Relaxed surfaces of Y2ZnAl3 (Fmmm)

Miller indices refer to the conventional cell with roughly a = 7.2 Å, b = 9.0 Å, c = 15.6 Å. A slab's termination, or an adsorbate's site, needn't be the most stable one. Unless it was free, the lattice is the bulk crystal's, which may come from another functional.

A (111) slab (12 Al, 8 Y and 4 Zn atoms), relaxed in RPBE with the first 12 atoms held:
24
Lattice="5.8033 0 0 -2.2536 8.3623 0 0 0 24.1978" pbc="T T F"
Al 2.72 3.766 10.329
Al -1.296 7.982 10.332
Y 3.859 0.833 10.768
Y -0.166 5.012 10.772
Zn 0.957 2.065 11.211
Al 2.72 6.256 11.224
Al 4.998 2.815 12.973
Zn 0.957 7.007 12.987
Y 2.08 4.059 13.425
Y -1.944 8.239 13.43
Al 3.211 1.09 13.866
Al -0.806 5.306 13.868
Al 0.704 4.642 7.791
Zn 4.769 0.449 7.934
Y 1.641 1.784 8.105
Y 3.409 5.954 8.088
Al 4.596 2.992 8.571
Al 0.559 7.168 8.569
Al 1.355 1.903 15.628
Al 3.122 6.079 15.626
Y 4.31 3.117 16.11
Y 0.273 7.287 16.093
Zn 5.203 0.26 16.264
Al 1.211 4.429 16.407

A (111) slab (12 Al, 8 Y and 4 Zn atoms), relaxed in RPBE with the first 12 atoms held:
24
Lattice="5.8033 0 0 -2.2536 8.3623 0 0 0 24.1978" pbc="T T F"
Al 0.704 4.642 6.541
Zn 4.769 0.449 6.684
Y 3.409 5.954 6.838
Y 1.641 1.784 6.855
Al 4.596 2.992 7.321
Al 0.559 7.168 7.319
Al 2.72 3.766 9.079
Al -1.296 7.982 9.082
Y 3.859 0.833 9.518
Y -0.166 5.012 9.522
Zn 0.957 2.065 9.961
Al 2.72 6.256 9.974
Al 5.029 2.792 11.764
Zn 1.032 6.973 11.841
Y 2.152 4.016 12.095
Y -1.864 8.204 12.118
Al 3.229 1.083 12.678
Al -0.782 5.283 12.675
Al 1.294 1.919 14.328
Al 3.065 6.099 14.313
Zn 5.153 0.274 14.945
Y 4.249 3.133 14.886
Y 0.215 7.309 14.876
Al 1.16 4.444 15.082

A (111) slab with O added as an adsorbate (24 Al, 1 O, 16 Y and 8 Zn atoms), relaxed in RPBE with the first 24 atoms held:
49
Lattice="3.5498 8.3623 0 -11.6067 0 0 0 0 24.1978" pbc="T T F"
Al -5.1 4.642 6.541
Al 0.704 4.642 6.541
Zn -6.837 0.449 6.684
Zn -1.034 0.449 6.684
Y -8.198 5.954 6.838
Y -2.395 5.954 6.838
Y -9.965 1.784 6.855
Y -4.162 1.784 6.855
Al -7.011 2.992 7.321
Al -1.207 2.992 7.321
Al -5.244 7.168 7.319
Al 0.559 7.168 7.319
Al -8.886 3.766 9.079
Al -3.083 3.766 9.079
Al -7.1 7.982 9.082
Al -1.296 7.982 9.082
Y -7.748 0.833 9.518
Y -1.944 0.833 9.518
Y -5.969 5.012 9.522
Y -0.166 5.012 9.522
Zn -10.649 2.065 9.961
Zn -4.846 2.065 9.961
Al -8.886 6.256 9.974
Al -3.083 6.256 9.974
Al -0.867 2.836 11.677
Al -6.585 2.797 11.771
Zn -4.814 6.997 11.807
Zn 1.049 6.968 11.862
Y -9.532 3.94 12.119
Y -3.73 4.067 12.136
Y -1.867 8.196 12.13
Y -7.676 8.32 12.146
Al -6.778 5.365 12.397
Al -8.352 1.075 12.747
Al -2.591 1.105 12.66
Al -0.8 5.284 12.671
Al -8.672 6.162 14.098
Al -4.504 1.891 14.327
Al -2.684 6.121 14.351
Al -10.172 1.871 14.504
Zn -6.599 0.347 14.918
Y -1.431 3.084 14.888
Y -7.143 3.444 14.93
Y -5.645 6.949 14.906
Y 0.236 7.313 14.889
Zn -0.584 0.247 15.026
Al 1.236 4.444 15.136
Al -4.192 4.262 15.396
O -5.809 4.958 15.889

A (111) slab with O added as an adsorbate (24 Al, 1 O, 16 Y and 8 Zn atoms), relaxed in RPBE with the first 24 atoms held:
49
Lattice="3.5498 8.3623 0 -11.6067 0 0 0 0 24.1978" pbc="T T F"
Al -5.1 4.642 6.541
Al 0.704 4.642 6.541
Zn -6.837 0.449 6.684
Zn -1.034 0.449 6.684
Y -8.198 5.954 6.838
Y -2.395 5.954 6.838
Y -9.965 1.784 6.855
Y -4.162 1.784 6.855
Al -7.011 2.992 7.321
Al -1.207 2.992 7.321
Al -5.244 7.168 7.319
Al 0.559 7.168 7.319
Al -8.886 3.766 9.079
Al -3.083 3.766 9.079
Al -7.1 7.982 9.082
Al -1.296 7.982 9.082
Y -7.748 0.833 9.518
Y -1.944 0.833 9.518
Y -5.969 5.012 9.522
Y -0.166 5.012 9.522
Zn -10.649 2.065 9.961
Zn -4.846 2.065 9.961
Al -8.886 6.256 9.974
Al -3.083 6.256 9.974
Zn -4.873 7.015 11.717
Al -6.544 2.779 11.798
Al -0.751 2.787 11.809
Zn 1.032 6.964 11.872
Y -9.433 4.015 12.087
Y -3.623 4.105 12.115
Y -1.913 8.126 12.143
Y -7.728 8.218 12.163
Al -2.712 1.144 12.444
Al -8.393 1.081 12.651
Al -6.596 5.296 12.652
Al -0.731 5.262 12.791
Al -4.685 1.993 14.073
Al -10.288 1.964 14.317
Al -8.546 6.035 14.33
Al -2.668 6.064 14.43
Y -5.484 7.265 14.847
Y -7.381 3.135 14.905
Zn -6.428 0.274 15.002
Y -1.663 2.773 15
Y 0.402 7.623 14.984
Al -4.625 4.408 15.129
Al 1.023 4.495 15.058
Zn -0.23 0.09 15.183
O -1.992 0.833 15.887

A (111) slab (24 Al, 16 Y and 8 Zn atoms), relaxed in RPBE with the first 24 atoms held:
48
Lattice="3.5498 8.3623 0 -11.6067 0 0 0 0 24.1978" pbc="T T F"
Al -5.1 4.642 6.541
Al 0.704 4.642 6.541
Zn -6.837 0.449 6.684
Zn -1.034 0.449 6.684
Y -8.198 5.954 6.838
Y -2.395 5.954 6.838
Y -9.965 1.784 6.855
Y -4.162 1.784 6.855
Al -7.011 2.992 7.321
Al -1.207 2.992 7.321
Al -5.244 7.168 7.319
Al 0.559 7.168 7.319
Al -8.886 3.766 9.079
Al -3.083 3.766 9.079
Al -7.1 7.982 9.082
Al -1.296 7.982 9.082
Y -7.748 0.833 9.518
Y -1.944 0.833 9.518
Y -5.969 5.012 9.522
Y -0.166 5.012 9.522
Zn -10.649 2.065 9.961
Zn -4.846 2.065 9.961
Al -8.886 6.256 9.974
Al -3.083 6.256 9.974
Al -6.586 2.794 11.758
Al -0.785 2.799 11.757
Zn -4.787 6.979 11.823
Zn 1.021 6.979 11.829
Y -9.464 4.021 12.098
Y -3.665 4.026 12.104
Y -7.681 8.211 12.122
Y -1.874 8.206 12.125
Al -8.387 1.088 12.676
Al -2.584 1.091 12.674
Al -6.605 5.291 12.666
Al -0.786 5.287 12.679
Al -10.315 1.92 14.333
Al -4.519 1.926 14.319
Al -8.55 6.108 14.314
Al -2.746 6.105 14.311
Y -7.358 3.141 14.884
Y -1.549 3.132 14.882
Y -5.593 7.306 14.873
Y 0.216 7.317 14.876
Zn -6.467 0.284 14.957
Zn -0.655 0.281 14.959
Al -4.626 4.44 15.12
Al 1.163 4.447 15.086

A (102) slab (24 Al, 16 Y and 8 Zn atoms), relaxed in RPBE with the first 24 atoms held:
48
Lattice="9.0776 0 0 4.5388 10.6884 0 0 0 24.2051" pbc="T T F"
Al 4.539 1.399 10.313
Zn 9.078 1.413 10.326
Al 6.793 6.768 10.335
Al 11.362 6.768 10.335
Y 4.539 4.574 10.767
Y 9.078 4.566 10.776
Y 6.808 9.915 10.771
Y 11.347 9.915 10.771
Al 2.254 2.373 11.207
Al 6.823 2.373 11.207
Zn 4.539 7.727 11.217
Al 9.078 7.741 11.23
Al 2.254 4.321 12.998
Al 6.823 4.321 12.998
Al 4.539 9.64 12.975
Zn 9.078 9.655 12.988
Y 4.539 2.119 13.438
Y 9.078 2.127 13.429
Y 6.808 7.467 13.434
Y 11.347 7.467 13.434
Al 4.539 5.294 13.892
Zn 9.078 5.28 13.88
Al 6.823 10.614 13.87
Al 11.332 10.614 13.87
Al 9.078 3.614 7.764
Al 6.822 8.927 7.837
Al 11.334 8.927 7.837
Zn 4.539 3.535 7.925
Y 2.258 1.607 8.111
Y 6.82 1.607 8.111
Y 4.539 6.956 8.104
Y 9.078 6.956 8.096
Al 2.264 4.687 8.611
Al 6.813 4.687 8.611
Zn 9.078 10 8.645
Al 4.539 10.057 8.596
Al 2.264 2.006 15.594
Al 6.813 2.006 15.594
Al 9.078 7.325 15.609
Zn 4.539 7.381 15.56
Y 2.258 5.086 16.094
Y 6.82 5.086 16.094
Y 4.539 10.426 16.109
Y 9.078 10.426 16.101
Zn 4.539 3.158 16.28
Al 9.078 3.08 16.441
Al 6.795 8.455 16.368
Al 11.36 8.455 16.368

A (102) slab with O added as an adsorbate (24 Al, 1 O, 16 Y and 8 Zn atoms), relaxed in RPBE with the first 24 atoms held:
49
Lattice="9.0776 0 0 4.5388 10.6884 0 0 0 24.2051" pbc="T T F"
Al 9.078 3.614 6.514
Al 6.822 8.927 6.587
Al 11.334 8.927 6.587
Zn 4.539 3.535 6.675
Y 9.078 6.956 6.846
Y 2.258 1.607 6.861
Y 6.82 1.607 6.861
Y 4.539 6.956 6.854
Al 4.539 10.057 7.346
Al 2.264 4.687 7.361
Al 6.813 4.687 7.361
Zn 9.078 10 7.395
Al 4.539 1.399 9.063
Zn 9.078 1.413 9.076
Al 6.793 6.768 9.085
Al 11.362 6.768 9.085
Y 4.539 4.574 9.517
Y 9.078 4.566 9.526
Y 6.808 9.915 9.521
Y 11.347 9.915 9.521
Al 2.254 2.373 9.957
Al 6.823 2.373 9.957
Zn 4.539 7.727 9.967
Al 9.078 7.741 9.98
Al 4.539 9.651 11.703
Al 2.249 4.26 11.843
Al 6.828 4.26 11.843
Zn 9.078 9.559 11.843
Y 4.539 1.997 12.1
Y 9.078 2.072 12.101
Y 6.729 7.39 12.123
Y 11.426 7.39 12.123
Zn 9.078 5.506 12.371
Al 6.807 10.569 12.695
Al 11.349 10.569 12.695
Al 4.539 5.244 12.798
Al 9.078 7.541 14.086
Al 2.297 2.057 14.262
Al 6.78 2.057 14.262
Zn 4.539 7.347 14.381
Zn 4.539 3.329 14.917
Y 7.142 5.085 14.919
Y 11.013 5.085 14.919
Y 4.539 10.382 14.91
Y 9.078 10.494 14.893
Al 6.813 8.459 15.089
Al 11.342 8.459 15.089
Al 9.078 2.667 15.394
O 9.078 4.448 15.809

A (102) slab with O added as an adsorbate (24 Al, 1 O, 16 Y and 8 Zn atoms), relaxed in RPBE with the first 24 atoms held:
49
Lattice="9.0776 0 0 4.5388 10.6884 0 0 0 24.2051" pbc="T T F"
Al 9.078 3.614 6.514
Al 6.822 8.927 6.587
Al 11.334 8.927 6.587
Zn 4.539 3.535 6.675
Y 9.078 6.956 6.846
Y 2.258 1.607 6.861
Y 6.82 1.607 6.861
Y 4.539 6.956 6.854
Al 4.539 10.057 7.346
Al 2.264 4.687 7.361
Al 6.813 4.687 7.361
Zn 9.078 10 7.395
Al 4.539 1.399 9.063
Zn 9.078 1.413 9.076
Al 6.793 6.768 9.085
Al 11.362 6.768 9.085
Y 4.539 4.574 9.517
Y 9.078 4.566 9.526
Y 6.808 9.915 9.521
Y 11.347 9.915 9.521
Al 2.254 2.373 9.957
Al 6.823 2.373 9.957
Zn 4.539 7.727 9.967
Al 9.078 7.741 9.98
Zn 9.077 9.664 11.717
Al 4.539 9.574 11.778
Al 2.245 4.225 11.894
Al 6.832 4.226 11.893
Y 9.077 2.009 12.071
Y 4.539 2.069 12.139
Y 6.868 7.388 12.134
Y 11.287 7.388 12.134
Al 4.539 5.424 12.448
Al 6.824 10.587 12.661
Al 11.33 10.587 12.661
Zn 9.077 5.237 12.773
Zn 4.539 7.568 14.071
Al 2.205 2.075 14.258
Al 6.872 2.075 14.26
Al 9.077 7.296 14.398
Y 9.077 10.378 14.849
Y 4.539 10.494 14.881
Y 2.629 5.127 15.006
Y 6.447 5.127 15.006
Zn 4.538 2.75 15.142
Al 9.077 3.32 15.061
Al 6.78 8.48 15.073
Al 11.375 8.48 15.073
O 4.538 4.649 15.875

A (102) slab (24 Al, 16 Y and 8 Zn atoms), relaxed in RPBE with the first 24 atoms held:
48
Lattice="9.0776 0 0 4.5388 10.6884 0 0 0 24.2051" pbc="T T F"
Al 9.078 3.614 6.514
Al 6.822 8.927 6.587
Al 11.334 8.927 6.587
Zn 4.539 3.535 6.675
Y 9.078 6.956 6.846
Y 2.258 1.607 6.861
Y 6.82 1.607 6.861
Y 4.539 6.956 6.854
Al 4.539 10.057 7.346
Al 2.264 4.687 7.361
Al 6.813 4.687 7.361
Zn 9.078 10 7.395
Al 4.539 1.399 9.063
Zn 9.078 1.413 9.076
Al 6.793 6.768 9.085
Al 11.362 6.768 9.085
Y 4.539 4.574 9.517
Y 9.078 4.566 9.526
Y 6.808 9.915 9.521
Y 11.347 9.915 9.521
Al 2.254 2.373 9.957
Al 6.823 2.373 9.957
Zn 4.539 7.727 9.967
Al 9.078 7.741 9.98
Al 2.251 4.251 11.836
Al 6.826 4.251 11.836
Al 4.539 9.585 11.768
Zn 9.078 9.573 11.82
Y 4.539 2.015 12.106
Y 9.078 2.022 12.085
Y 6.802 7.369 12.116
Y 11.353 7.369 12.116
Al 4.539 5.275 12.703
Zn 9.078 5.265 12.693
Al 6.816 10.567 12.694
Al 11.339 10.567 12.694
Al 2.268 2.068 14.266
Al 6.81 2.068 14.266
Zn 4.539 7.427 14.268
Al 9.078 7.375 14.307
Y 2.264 5.142 14.885
Y 6.813 5.142 14.885
Y 4.539 10.478 14.883
Y 9.078 10.479 14.88
Zn 4.539 3.203 14.954
Al 6.791 8.494 15.05
Al 11.364 8.494 15.05
Al 9.078 3.124 15.108
